Relaxed structures: R-3m YOF(0001) on Fm-3m LiI(111)

8 cells of YOF(0001) on 6 of LiI(111), with [1-210] along [11-2]; the film is strained by −3.4% and −3.4% in the plane and +3.6% along its normal. The learned potential PET-MAD placed the film on the substrate, for up to three pairs of terminations. DFT then relaxed up to 6 Å on each side of the interface, with the rest of the substrate held and the rest of the film rigid, and the same atoms of each slab alone.

The interface (48 F, 36 I, 36 Li, 48 O and 48 Y atoms), relaxed in r2SCAN+rVV10:
216
Lattice="-6.3323 -3.6559 0 6.3323 -10.9678 0 0 0 53.76" pbc="T T F"
Li 4.164 -7.344 7.322
Li 2.053 -3.688 7.322
Li -0.057 -0.032 7.322
I 0.083 -12.141 8.031
I -2.028 -8.485 8.031
I -4.139 -4.829 8.031
I 4.14 -12.23 8.101
I 2.029 -8.574 8.101
I -0.082 -4.918 8.101
Li 4.114 -9.805 9.687
Li 2.003 -6.149 9.687
Li -0.108 -2.493 9.687
Li 2.184 -13.357 9.882
Li 0.074 -9.701 9.882
Li -2.037 -6.045 9.882
I 2.108 -10.97 11.54
I -0.003 -7.314 11.54
I 4.221 -7.313 11.475
I -2.114 -3.658 11.54
I 2.11 -3.657 11.475
I -0.001 -0.002 11.475
Li 0 -12.187 13.203
Li -2.111 -8.53 13.203
Li 2.111 -8.53 13.203
Li -4.221 -4.875 13.203
Li 0 -4.875 13.203
Li -2.111 -1.219 13.203
I 0 -9.749 14.927
I 4.221 -9.749 14.927
I -2.111 -6.093 14.927
I 2.111 -6.093 14.927
I -4.221 -2.437 14.927
I 0 -2.437 14.927
Li 2.111 -10.968 16.65
Li 0 -7.312 16.65
Li 4.221 -7.312 16.65
Li -2.111 -3.656 16.65
Li 2.111 -3.656 16.65
Li 0 0 16.65
I 0 -12.187 18.374
I -2.111 -8.53 18.374
I 2.111 -8.53 18.374
I -4.221 -4.875 18.374
I 0 -4.875 18.374
I -2.111 -1.219 18.374
Li 0 -9.749 20.097
Li 4.221 -9.749 20.097
Li -2.111 -6.093 20.097
Li 2.111 -6.093 20.097
Li -4.221 -2.437 20.097
Li 0 -2.437 20.097
I 2.127 -10.954 21.792
I -2.113 -10.948 21.77
I -0.002 -7.324 21.846
I -6.312 -3.682 21.783
I 2.107 -3.658 21.83
I -2.125 -3.665 21.858
Li 0.01 -12.188 23.355
Li -2.167 -8.549 23.481
Li -4.298 -4.936 23.501
Li 2.228 -8.457 23.582
Li -2.009 -1.193 23.634
Li 0.049 -4.85 23.692
I 4.406 -9.672 25.132
I -0.019 -9.901 25.242
I 2.003 -13.283 25.252
I -2.077 -6.128 25.334
I 2.126 -6.074 25.288
I -0.015 -2.482 25.336
Li 2.366 -10.738 26.257
Li 0.116 -7.513 26.285
Li -2.301 -3.588 26.287
F 3.004 -10.417 28.057
F 0.122 -8.266 28.088
F -2.911 -3.204 28.094
F 0.091 -12.177 28.249
F -3.095 -6.689 28.34
F 3.245 -6.713 28.299
F 0.061 -4.874 28.284
F 0.114 -1.198 28.32
Y -1.007 -10.381 29.303
Y 5.391 -10.365 29.289
Y 2.2 -4.87 29.328
Y 2.154 -12.164 29.355
Y 2.171 -8.489 29.353
Y -0.993 -6.652 29.406
Y -4.13 -4.892 29.365
Y -0.937 -3.032 29.371
O 1.099 -10.315 29.937
O 4.284 -8.574 29.915
O -5.167 -3.035 29.946
O -2.066 -1.198 29.908
O -1.993 -8.534 29.953
O 1.131 -6.684 30.005
O -2.031 -4.832 30.025
O 1.151 -3.051 30.002
O 2.177 -12.16 31.642
O -0.992 -10.38 31.629
O 5.369 -10.359 31.616
O 2.191 -8.525 31.653
O -0.982 -6.688 31.689
O -4.146 -4.86 31.677
O 2.208 -4.867 31.662
O -0.972 -3.009 31.673
Y 1.116 -10.343 32.259
Y -2.027 -8.533 32.263
Y 4.3 -8.541 32.253
Y 1.142 -6.687 32.28
Y -2.033 -4.849 32.293
Y -5.198 -3.035 32.267
Y 1.145 -3.038 32.285
Y -2.036 -1.196 32.254
F 0.073 -12.181 33.365
F 3.247 -10.351 33.361
F 0.079 -8.534 33.365
F -3.085 -6.694 33.381
F 3.254 -6.704 33.371
F 0.085 -4.858 33.376
F -3.092 -3.017 33.369
F 0.072 -1.193 33.376
F 1.135 -10.348 34.748
F -2.031 -8.52 34.748
F 4.301 -8.52 34.748
F 1.135 -6.692 34.748
F -2.031 -4.864 34.748
F -5.197 -3.036 34.748
F 1.135 -3.036 34.748
F -2.031 -1.208 34.748
Y 0.079 -12.175 35.851
Y 3.245 -10.347 35.851
Y 0.079 -8.519 35.851
Y -3.087 -6.691 35.851
Y 3.245 -6.691 35.851
Y 0.079 -4.863 35.851
Y -3.087 -3.035 35.851
Y 0.079 -1.208 35.851
O 2.189 -12.176 36.458
O -0.977 -10.348 36.458
O 5.355 -10.348 36.458
O 2.189 -8.52 36.458
O -0.977 -6.692 36.458
O -4.143 -4.864 36.458
O 2.189 -4.864 36.458
O -0.977 -3.036 36.458
O 0.079 -12.175 38.182
O 3.245 -10.347 38.182
O 0.079 -8.519 38.182
O -3.087 -6.691 38.182
O 3.245 -6.691 38.182
O 0.079 -4.863 38.182
O -3.087 -3.035 38.182
O 0.079 -1.207 38.182
Y 2.19 -12.175 38.789
Y -0.976 -10.347 38.789
Y 5.356 -10.347 38.789
Y 2.19 -8.519 38.789
Y -0.976 -6.691 38.789
Y -4.142 -4.863 38.789
Y 2.19 -4.863 38.789
Y -0.976 -3.035 38.789
F 1.135 -10.348 39.892
F -2.031 -8.52 39.892
F 4.301 -8.52 39.892
F 1.135 -6.692 39.892
F -2.031 -4.864 39.892
F -5.197 -3.036 39.892
F 1.135 -3.036 39.892
F -2.031 -1.208 39.892
F 2.191 -12.175 41.254
F -0.976 -10.348 41.254
F 5.357 -10.348 41.254
F 2.191 -8.52 41.254
F -0.976 -6.692 41.254
F -4.142 -4.864 41.254
F 2.191 -4.864 41.254
F -0.976 -3.036 41.254
Y 1.135 -10.347 42.368
Y -2.031 -8.519 42.368
Y 4.301 -8.519 42.368
Y 1.135 -6.691 42.368
Y -2.031 -4.863 42.368
Y -5.197 -3.035 42.368
Y 1.135 -3.035 42.368
Y -2.031 -1.207 42.368
O 0.079 -12.176 42.979
O 3.245 -10.348 42.979
O 0.079 -8.52 42.979
O -3.087 -6.692 42.979
O 3.245 -6.692 42.979
O 0.079 -4.864 42.979
O -3.087 -3.036 42.979
O 0.079 -1.208 42.979
O 1.136 -10.349 44.674
O -2.03 -8.521 44.674
O 4.302 -8.521 44.674
O 1.136 -6.693 44.674
O -2.03 -4.865 44.674
O -5.197 -3.037 44.674
O 1.136 -3.037 44.674
O -2.03 -1.209 44.674
Y 0.08 -12.176 45.295
Y 3.246 -10.348 45.295
Y 0.08 -8.521 45.295
Y -3.086 -6.693 45.295
Y 3.246 -6.693 45.295
Y 0.08 -4.865 45.295
Y -3.086 -3.037 45.295
Y 0.08 -1.209 45.295
F 2.191 -12.175 46.428
F -0.975 -10.347 46.428
F 5.357 -10.347 46.428
F 2.191 -8.519 46.428
F -0.975 -6.691 46.428
F -4.141 -4.863 46.428
F 2.191 -4.863 46.428
F -0.975 -3.035 46.428

The strained slab of R-3m YOF(0001) alone (48 F, 48 O and 48 Y atoms), relaxed in r2SCAN+rVV10:
144
Lattice="-6.3323 -3.6559 0 6.3323 -10.9678 0 0 0 32" pbc="T T F"
F 0.086 -12.176 6.902
F 3.252 -10.348 6.902
F 0.086 -8.52 6.903
F -3.08 -6.692 6.902
F 3.252 -6.692 6.902
F 0.086 -4.864 6.902
F -3.08 -3.036 6.903
F 0.086 -1.208 6.902
Y 2.197 -12.176 8.035
Y -0.97 -10.348 8.036
Y 5.363 -10.348 8.036
Y 2.197 -8.52 8.035
Y -0.97 -6.692 8.035
Y -4.136 -4.864 8.035
Y 2.197 -4.864 8.036
Y -0.97 -3.036 8.036
O 1.141 -10.348 8.653
O -2.025 -8.52 8.653
O 4.308 -8.52 8.653
O 1.141 -6.692 8.653
O -2.025 -4.864 8.653
O -5.191 -3.036 8.653
O 1.141 -3.036 8.653
O -2.025 -1.208 8.653
O 2.196 -12.175 10.342
O -0.97 -10.347 10.342
O 5.363 -10.347 10.343
O 2.196 -8.52 10.342
O -0.97 -6.692 10.342
O -4.136 -4.864 10.343
O 2.196 -4.863 10.342
O -0.97 -3.036 10.343
Y 1.141 -10.347 10.957
Y -2.026 -8.52 10.957
Y 4.307 -8.519 10.957
Y 1.141 -6.692 10.957
Y -2.025 -4.864 10.957
Y -5.191 -3.035 10.957
Y 1.141 -3.035 10.957
Y -2.025 -1.208 10.958
F 0.086 -12.175 12.06
F 3.252 -10.348 12.06
F 0.086 -8.52 12.06
F -3.081 -6.692 12.06
F 3.252 -6.691 12.06
F 0.086 -4.863 12.06
F -3.08 -3.036 12.06
F 0.086 -1.208 12.06
F 1.14 -10.347 13.441
F -2.026 -8.519 13.441
F 4.306 -8.519 13.441
F 1.14 -6.691 13.441
F -2.026 -4.863 13.441
F -5.193 -3.035 13.441
F 1.14 -3.035 13.441
F -2.026 -1.207 13.441
Y 0.084 -12.175 14.545
Y 3.25 -10.347 14.545
Y 0.084 -8.519 14.545
Y -3.082 -6.691 14.545
Y 3.25 -6.691 14.545
Y 0.084 -4.863 14.545
Y -3.082 -3.035 14.545
Y 0.084 -1.207 14.545
O 2.194 -12.175 15.151
O -0.973 -10.348 15.151
O 5.36 -10.348 15.151
O 2.194 -8.52 15.151
O -0.973 -6.692 15.151
O -4.139 -4.864 15.151
O 2.194 -4.864 15.151
O -0.973 -3.036 15.151
O 0.084 -12.175 16.876
O 3.25 -10.347 16.876
O 0.084 -8.519 16.876
O -3.082 -6.691 16.876
O 3.25 -6.691 16.876
O 0.084 -4.863 16.876
O -3.082 -3.035 16.876
O 0.084 -1.207 16.876
Y 2.195 -12.175 17.483
Y -0.971 -10.347 17.483
Y 5.361 -10.347 17.483
Y 2.195 -8.519 17.483
Y -0.971 -6.691 17.483
Y -4.137 -4.863 17.483
Y 2.195 -4.863 17.483
Y -0.971 -3.035 17.483
F 1.139 -10.348 18.585
F -2.027 -8.52 18.585
F 4.306 -8.52 18.585
F 1.139 -6.692 18.585
F -2.027 -4.864 18.585
F -5.193 -3.036 18.585
F 1.139 -3.036 18.585
F -2.027 -1.208 18.585
F 2.195 -12.175 19.948
F -0.971 -10.347 19.948
F 5.361 -10.347 19.948
F 2.195 -8.519 19.948
F -0.971 -6.691 19.948
F -4.137 -4.863 19.948
F 2.195 -4.863 19.948
F -0.971 -3.035 19.948
Y 1.14 -10.347 21.061
Y -2.026 -8.519 21.061
Y 4.306 -8.519 21.061
Y 1.14 -6.691 21.061
Y -2.026 -4.863 21.061
Y -5.192 -3.035 21.061
Y 1.14 -3.035 21.061
Y -2.026 -1.207 21.061
O 0.084 -12.175 21.672
O 3.25 -10.347 21.672
O 0.084 -8.52 21.672
O -3.082 -6.692 21.672
O 3.25 -6.692 21.672
O 0.084 -4.864 21.672
O -3.082 -3.036 21.672
O 0.084 -1.208 21.672
O 1.14 -10.348 23.367
O -2.026 -8.521 23.367
O 4.306 -8.52 23.367
O 1.14 -6.693 23.367
O -2.026 -4.865 23.367
O -5.192 -3.037 23.367
O 1.14 -3.037 23.367
O -2.026 -1.209 23.367
Y 0.085 -12.176 23.988
Y 3.251 -10.348 23.988
Y 0.085 -8.52 23.988
Y -3.082 -6.692 23.988
Y 3.251 -6.692 23.988
Y 0.085 -4.864 23.988
Y -3.082 -3.036 23.988
Y 0.085 -1.208 23.988
F 2.196 -12.175 25.121
F -0.97 -10.347 25.121
F 5.362 -10.347 25.121
F 2.196 -8.519 25.121
F -0.97 -6.691 25.121
F -4.136 -4.863 25.121
F 2.196 -4.863 25.121
F -0.97 -3.035 25.121

The interface (48 F, 36 I, 36 Li, 48 O and 48 Y atoms), relaxed in r2SCAN+rVV10:
216
Lattice="-6.3323 -3.6559 0 6.3323 -10.9678 0 0 0 56" pbc="T T F"
I 3.728 -12.458 7.242
I 1.617 -8.802 7.242
I -0.494 -5.146 7.242
Li 3.564 -10.111 8.576
Li 1.453 -6.455 8.576
Li -0.657 -2.799 8.576
Li 2.257 -13.313 9.329
Li 0.147 -9.657 9.329
Li -1.964 -6.001 9.329
I -2.096 -10.964 10.492
I -4.207 -7.308 10.492
I -6.317 -3.652 10.492
I 2.115 -10.961 10.856
I 0.004 -7.305 10.856
I -2.107 -3.649 10.856
Li -0.091 -12.235 12.288
Li -2.202 -8.579 12.288
Li -4.313 -4.923 12.288
Li 4.312 -12.126 12.42
Li 2.201 -8.47 12.42
Li 0.091 -4.814 12.42
I 0 -9.749 14.095
I 4.221 -9.749 14.095
I -2.111 -6.093 14.095
I 2.111 -6.093 14.095
I -4.221 -2.437 14.095
I 0 -2.437 14.095
Li 2.111 -10.968 15.819
Li 0 -7.312 15.819
Li 4.221 -7.312 15.819
Li -2.111 -3.656 15.819
Li 2.111 -3.656 15.819
Li 0 0 15.819
I 0 -12.187 17.542
I -2.111 -8.53 17.542
I 2.111 -8.53 17.542
I -4.221 -4.875 17.542
I 0 -4.875 17.542
I -2.111 -1.219 17.542
Li 0 -9.749 19.266
Li 4.221 -9.749 19.266
Li -2.111 -6.093 19.266
Li 2.111 -6.093 19.266
Li -4.221 -2.437 19.266
Li 0 -2.437 19.266
I 2.111 -10.968 20.989
I 0 -7.312 20.989
I 4.221 -7.312 20.989
I -2.111 -3.656 20.989
I 2.111 -3.656 20.989
I 0 0 20.989
Li -2.141 -8.556 22.645
Li -0.114 -12.259 22.702
Li 2.228 -8.592 22.737
Li -4.282 -4.901 22.654
Li 0.046 -4.761 22.748
Li 4.281 -12.117 22.792
I 0.013 -9.749 24.239
I -2.073 -6.075 24.228
I -4.236 -2.454 24.241
I 4.119 -9.817 24.513
I -0.048 -2.426 24.596
I 2.225 -6.016 24.75
Li 0 -7.326 25.656
Li -2.267 -3.745 25.806
Li 1.822 -11.149 25.882
Li -5.871 -3.558 26.315
Li -1.625 -10.44 26.509
Li -3.424 -7.063 26.567
I 0.072 -12.203 27.678
I -1.26 -8.081 27.83
I -3.836 -4.671 27.761
F 4.011 -9.324 30.529
F 0.899 -7.493 30.544
F 0.874 -3.854 30.504
F -5.502 -3.837 30.542
F -2.29 -1.999 30.504
F 0.894 -11.109 30.581
F -2.331 -9.362 30.572
F -2.271 -5.69 30.554
Y -3.353 -3.844 31.637
Y -0.188 -12.98 31.656
Y 2.978 -11.148 31.68
Y -0.183 -9.327 31.677
Y -3.352 -7.502 31.67
Y 2.977 -7.498 31.695
Y -0.186 -5.673 31.671
Y -0.19 -2.01 31.661
O 1.927 -12.987 32.268
O -1.238 -11.158 32.288
O 5.088 -11.15 32.284
O 1.924 -9.322 32.309
O -1.239 -7.504 32.283
O -4.41 -5.67 32.264
O 1.917 -5.664 32.299
O -1.244 -3.838 32.267
O -0.183 -12.984 33.968
O 2.979 -11.158 33.976
O -0.189 -9.327 33.981
O -3.353 -7.493 33.971
O 2.981 -7.494 33.988
O -0.193 -5.668 33.973
O -3.353 -3.845 33.956
O -0.186 -2.014 33.963
Y 1.925 -12.988 34.579
Y -1.238 -11.156 34.591
Y 5.092 -11.154 34.584
Y 1.923 -9.327 34.597
Y -1.244 -7.498 34.59
Y -4.408 -5.667 34.578
Y 1.921 -5.665 34.593
Y -1.247 -3.84 34.579
F 0.87 -11.158 35.688
F -2.299 -9.322 35.69
F 4.038 -9.33 35.688
F 0.866 -7.495 35.689
F -2.301 -5.666 35.685
F -5.462 -3.844 35.683
F 0.866 -3.838 35.684
F -2.297 -2.018 35.683
F 1.924 -12.982 37.062
F -1.242 -11.154 37.062
F 5.09 -11.154 37.062
F 1.924 -9.326 37.062
F -1.242 -7.498 37.062
F -4.409 -5.67 37.062
F 1.924 -5.67 37.062
F -1.242 -3.842 37.062
Y 0.868 -11.154 38.165
Y -2.298 -9.326 38.165
Y 4.034 -9.326 38.165
Y 0.868 -7.498 38.165
Y -2.298 -5.67 38.165
Y -5.464 -3.842 38.165
Y 0.868 -3.842 38.165
Y -2.298 -2.014 38.165
O -0.188 -12.982 38.772
O 2.978 -11.154 38.772
O -0.188 -9.326 38.772
O -3.354 -7.498 38.772
O 2.978 -7.498 38.772
O -0.188 -5.67 38.772
O -3.355 -3.842 38.772
O -0.188 -2.014 38.772
O 0.868 -11.153 40.496
O -2.298 -9.325 40.496
O 4.034 -9.325 40.496
O 0.868 -7.497 40.496
O -2.298 -5.67 40.496
O -5.464 -3.842 40.496
O 0.868 -3.842 40.496
O -2.298 -2.014 40.496
Y -0.187 -12.981 41.103
Y 2.979 -11.153 41.103
Y -0.187 -9.325 41.103
Y -3.353 -7.497 41.103
Y 2.979 -7.497 41.103
Y -0.187 -5.669 41.103
Y -3.353 -3.841 41.103
Y -0.187 -2.014 41.103
F 1.924 -12.982 42.206
F -1.242 -11.154 42.206
F 5.09 -11.154 42.206
F 1.924 -9.326 42.206
F -1.243 -7.498 42.206
F -4.409 -5.67 42.206
F 1.924 -5.67 42.206
F -1.243 -3.842 42.206
F -0.187 -12.982 43.568
F 2.979 -11.154 43.568
F -0.187 -9.326 43.568
F -3.353 -7.498 43.568
F 2.979 -7.498 43.568
F -0.187 -5.67 43.568
F -3.353 -3.842 43.568
F -0.187 -2.014 43.568
Y 1.924 -12.981 44.682
Y -1.242 -11.153 44.682
Y 5.09 -11.153 44.682
Y 1.924 -9.325 44.682
Y -1.242 -7.497 44.682
Y -4.408 -5.67 44.682
Y 1.924 -5.67 44.682
Y -1.242 -3.842 44.682
O 0.868 -11.154 45.293
O -2.298 -9.326 45.293
O 4.034 -9.326 45.293
O 0.868 -7.498 45.293
O -2.298 -5.67 45.293
O -5.464 -3.842 45.293
O 0.868 -3.842 45.293
O -2.298 -2.014 45.293
O 1.925 -12.983 46.988
O -1.242 -11.155 46.988
O 5.091 -11.155 46.988
O 1.924 -9.327 46.988
O -1.242 -7.499 46.988
O -4.408 -5.671 46.988
O 1.925 -5.671 46.988
O -1.242 -3.843 46.988
Y 0.869 -11.155 47.609
Y -2.297 -9.327 47.609
Y 4.035 -9.327 47.609
Y 0.869 -7.499 47.609
Y -2.297 -5.671 47.609
Y -5.463 -3.843 47.609
Y 0.869 -3.843 47.609
Y -2.297 -2.015 47.609
F -0.186 -12.981 48.742
F 2.98 -11.153 48.742
F -0.186 -9.325 48.742
F -3.352 -7.497 48.742
F 2.98 -7.497 48.742
F -0.186 -5.669 48.742
F -3.352 -3.841 48.742
F -0.186 -2.014 48.742
